Relaxed surfaces of RbCdInBi2 (P2/m)

Miller indices refer to the conventional cell with roughly a = 8.4 Å, b = 4.9 Å, c = 8.9 Å, beta = 90.5°. A slab's termination, or an adsorbate's site, needn't be the most stable one. Unless it was free, the lattice is the bulk crystal's, which may come from another functional.

A (11-1) slab (12 Bi, 6 Cd, 6 In and 6 Rb atoms), relaxed in r2SCAN+rVV10:
30
Lattice="9.6338 0 0 -2.4985 9.8875 0 0 0 25.6893" pbc="T T F"
Cd 2.499 5.379 8.611
In 7.095 5.528 8.603
Bi 4.72 7.155 8.653
Rb 2.28 9.849 8.674
Bi -0.006 6.882 8.84
Rb -2.41 9.729 8.946
Bi 7.307 2.749 9.137
Bi 2.352 2.638 9.236
Cd 4.813 3.597 10.442
In 0.035 4.078 10.42
In 4.726 7.259 11.628
Cd -0.033 7.21 11.783
Bi 2.324 8.863 12.343
Bi 7.153 8.693 12.546
Rb 2.409 1.737 12.845
Rb 7.226 1.737 12.845
Bi 4.801 4.669 13.144
Bi -0.004 4.5 13.346
Cd 2.353 6.153 13.907
In 7.227 6.104 14.062
Cd 7.14 9.766 15.247
In 2.285 9.284 15.269
Bi 2.467 0.837 16.453
Bi 7.145 0.726 16.553
Rb 4.73 3.634 16.743
Bi 2.326 6.48 16.849
Rb 0.041 3.514 17.015
Bi 7.233 6.207 17.037
In 4.859 7.834 17.086
Cd -0.179 7.983 17.078

A (201) slab (12 Bi, 6 Cd, 6 In and 6 Rb atoms), relaxed in r2SCAN+rVV10:
30
Lattice="4.816 0 0 0 19.9088 0 0 0 25.5057" pbc="T T F"
Cd 0 3.726 8.607
In 2.408 13.653 8.616
Bi 2.408 5.247 8.734
Rb 0 8.057 8.661
Bi 0 15.27 8.691
Rb 2.408 18.037 8.771
Bi 0 0.905 9.072
Bi 2.408 10.874 9.061
In 2.408 2.209 10.256
Cd 0 11.902 10.385
Cd 0 15.411 11.641
In 2.408 5.592 11.653
Bi 0 7.193 12.329
Bi 2.408 16.979 12.397
Rb 0 0 12.753
Rb 2.408 9.954 12.753
Bi 2.408 2.93 13.108
Bi 0 12.716 13.176
Cd 0 4.498 13.865
In 2.408 14.317 13.853
Cd 0 8.006 15.121
In 2.408 17.699 15.25
Bi 2.408 9.034 16.445
Bi 0 19.004 16.434
Rb 2.408 1.871 16.735
Bi 0 4.639 16.815
Rb 0 11.852 16.845
Bi 2.408 14.661 16.771
In 2.408 6.256 16.89
Cd 0 16.183 16.898

A (100) slab (16 Bi, 8 Cd, 8 In and 8 Rb atoms), relaxed in r2SCAN+rVV10:
40
Lattice="8.9895 0 0 0 9.632 0 0 0 32.5861" pbc="T T F"
Rb 8.949 2.408 7.872
Bi 2.516 4.857 9.056
Bi 2.516 9.591 9.056
Cd 5.228 0.163 9.992
Cd 5.228 4.653 9.992
Bi 6.427 7.224 10.65
In 2.868 2.408 10.65
In 3.261 7.224 10.739
Bi 6.782 2.408 10.786
Rb 0.094 4.95 12.051
Rb 0.094 9.498 12.051
In 5.607 2.408 13.489
In 5.609 7.224 13.484
Bi 2.598 2.408 13.559
Bi 2.553 7.224 13.603
Bi 6.648 4.819 14.899
Bi 6.648 9.629 14.899
Cd 3.559 4.829 14.964
Cd 3.559 9.619 14.964
Rb 0.063 2.408 16.247
Rb 0.034 7.224 16.339
Cd 5.528 0.013 17.622
Cd 5.528 4.803 17.622
Bi 2.439 0.003 17.687
Bi 2.439 4.813 17.687
Bi 6.534 2.408 18.983
Bi 6.489 7.224 19.027
In 3.477 2.408 19.102
In 3.48 7.224 19.097
Rb 0.003 0.134 20.535
Rb 0.003 4.682 20.535
In 5.826 2.408 21.847
Bi 2.305 7.224 21.801
Bi 2.659 2.408 21.936
In 6.218 7.224 21.936
Cd 3.859 4.979 22.594
Cd 3.859 9.469 22.594
Bi 6.57 0.041 23.53
Bi 6.57 4.775 23.53
Rb 0.138 7.224 24.714

A (101) slab (24 Bi, 12 Cd, 12 In and 12 Rb atoms), relaxed in r2SCAN+rVV10:
60
Lattice="9.632 0 0 0 12.336 0 0 0 34.1391" pbc="T T F"
Rb 0 11.993 7.952
Bi 2.458 9.521 8.599
Bi 7.174 9.521 8.599
Cd 4.816 7.982 8.945
Cd 0 8.073 8.975
Bi 0 5.41 10.125
Bi 4.816 5.403 10.163
In 2.396 7.031 10.862
In 7.236 7.031 10.862
Rb 2.423 2.787 11.05
Rb 7.209 2.787 11.05
In 2.412 10.708 11.277
In 7.22 10.708 11.277
Bi 4.816 0.097 11.526
Bi 0 0.107 11.602
Bi 2.421 8.525 13.394
Bi 7.211 8.525 13.394
Cd 0 10.167 13.716
Cd 4.816 10.245 13.69
Rb 0 5.686 13.966
Rb 4.816 5.704 13.991
Cd 4.816 1.193 14.256
Cd 0 1.267 14.328
Bi 2.428 2.897 14.717
Bi 7.204 2.897 14.717
Bi 0 11.288 16.427
Bi 4.816 11.265 16.449
In 2.42 0.65 16.751
In 7.212 0.65 16.751
Rb 2.408 8.571 17.07
Rb 7.224 8.571 17.07
In 2.396 4.157 17.388
In 7.236 4.157 17.388
Bi 0 5.878 17.69
Bi 4.816 5.855 17.712
Bi 2.388 1.909 19.422
Bi 7.244 1.909 19.422
Cd 4.816 3.54 19.811
Cd 0 3.614 19.883
Rb 0 11.439 20.148
Rb 4.816 11.457 20.173
Cd 0 6.897 20.449
Cd 4.816 6.975 20.423
Bi 2.395 8.618 20.745
Bi 7.237 8.618 20.745
Bi 4.816 4.7 22.537
Bi 0 4.71 22.613
In 2.404 6.435 22.862
In 7.228 6.435 22.862
Rb 2.393 2.02 23.089
Rb 7.239 2.02 23.089
In 2.42 10.111 23.277
In 7.212 10.111 23.277
Bi 0 11.74 23.976
Bi 4.816 11.733 24.014
Cd 4.816 9.07 25.164
Cd 0 9.161 25.194
Bi 2.358 7.621 25.54
Bi 7.274 7.621 25.54
Rb 4.816 5.15 26.187

A (001) slab (16 Bi, 8 Cd, 8 In and 8 Rb atoms), relaxed in r2SCAN+rVV10:
40
Lattice="8.3436 0 0 0 9.632 0 0 0 33.8777" pbc="T T F"
Rb 4.275 7.071 8.3
Rb 8.278 0.14 8.398
Bi 2.903 0.056 10.318
Bi 2.708 4.681 10.252
Bi 6.838 2.543 10.462
Bi 7.031 7.136 10.478
In 1.525 7.202 11.327
In 1.289 2.358 11.388
Cd 5.683 9.625 11.394
Cd 5.359 4.886 11.478
Cd 2.671 4.782 13.406
Cd 2.719 9.63 13.439
In 6.81 2.443 13.504
In 6.866 7.244 13.517
Bi 1.286 2.388 14.422
Bi 1.329 7.218 14.393
Bi 5.438 0.01 14.531
Bi 5.407 4.858 14.544
Rb 4.072 2.432 16.917
Rb 8.24 4.803 16.927
Rb 4.061 7.248 16.961
Rb 8.237 9.619 16.951
Bi 2.727 0.042 19.334
Bi 2.695 4.826 19.347
Bi 6.804 2.402 19.485
Bi 6.848 7.204 19.456
In 1.268 2.428 20.361
Cd 5.415 4.814 20.439
In 1.324 7.259 20.373
Cd 5.463 9.598 20.472
Cd 2.775 0.07 22.4
Cd 2.451 4.809 22.483
In 6.845 7.174 22.49
In 6.608 2.386 22.551
Bi 1.103 2.32 23.4
Bi 1.296 7.359 23.415
Bi 5.231 4.872 23.56
Bi 5.425 9.497 23.625
Rb 8.2 4.956 25.479
Rb 3.858 2.255 25.578

A (111) slab (12 Bi, 6 Cd, 6 In and 6 Rb atoms), relaxed in r2SCAN+rVV10:
30
Lattice="9.6338 0 0 2.3167 9.9316 0 0 0 26.4172" pbc="T T F"
Bi 7.163 5.193 7.677
Bi 2.433 5.419 7.762
Cd 9.578 5.012 9.279
Rb 7.213 1.886 9.373
Rb 2.36 1.971 9.388
In 4.843 5.229 9.474
Cd 7.249 7.336 9.546
In 2.295 7.503 9.669
Bi 4.804 8.396 10.806
Bi 9.507 8.476 10.924
Bi 4.821 3.369 11.782
Bi 9.571 3.505 11.83
Cd 4.786 6.267 12.859
In 9.554 6.287 12.947
Rb 0 0 13.209
Rb 4.817 0 13.209
In 2.396 3.645 13.47
Cd 7.165 3.665 13.558
Bi 2.379 6.427 14.587
Bi 7.13 6.563 14.635
Bi 2.444 1.456 15.493
Bi 7.146 1.535 15.612
In 9.656 2.429 16.748
Cd 4.701 2.596 16.871
In 7.107 4.703 16.943
Rb 4.737 8.045 17.044
Rb 9.591 7.96 17.029
Cd 2.373 4.92 17.138
Bi 9.518 4.512 18.655
Bi 4.788 4.739 18.74

A (20-1) slab (12 Bi, 6 Cd, 6 In and 6 Rb atoms), relaxed in r2SCAN+rVV10:
30
Lattice="4.816 0 0 0 19.7321 0 0 0 26.642" pbc="T T F"
Bi 0 3.559 7.804
Bi 2.408 13.447 7.767
Rb 2.408 9.987 9.4
Cd 0 13.122 9.369
Rb 0 0.266 9.55
In 2.408 3.487 9.535
In 2.408 15.474 9.721
Cd 0 5.655 9.763
Bi 2.408 6.62 11.008
Bi 0 16.551 10.984
Bi 0 11.494 11.806
Bi 2.408 1.766 11.967
Cd 0 14.329 12.958
In 2.408 4.553 13.116
Rb 0 8.146 13.321
Rb 2.408 18.012 13.321
In 2.408 11.74 13.526
Cd 0 1.964 13.684
Bi 2.408 14.527 14.675
Bi 0 4.799 14.836
Bi 2.408 9.673 15.634
Bi 0 19.474 15.658
In 2.408 0.818 16.921
Cd 0 10.637 16.879
In 2.408 12.806 17.107
Rb 0 16.027 17.092
Rb 2.408 6.306 17.242
Cd 0 3.171 17.273
Bi 0 12.734 18.838
Bi 2.408 2.846 18.875
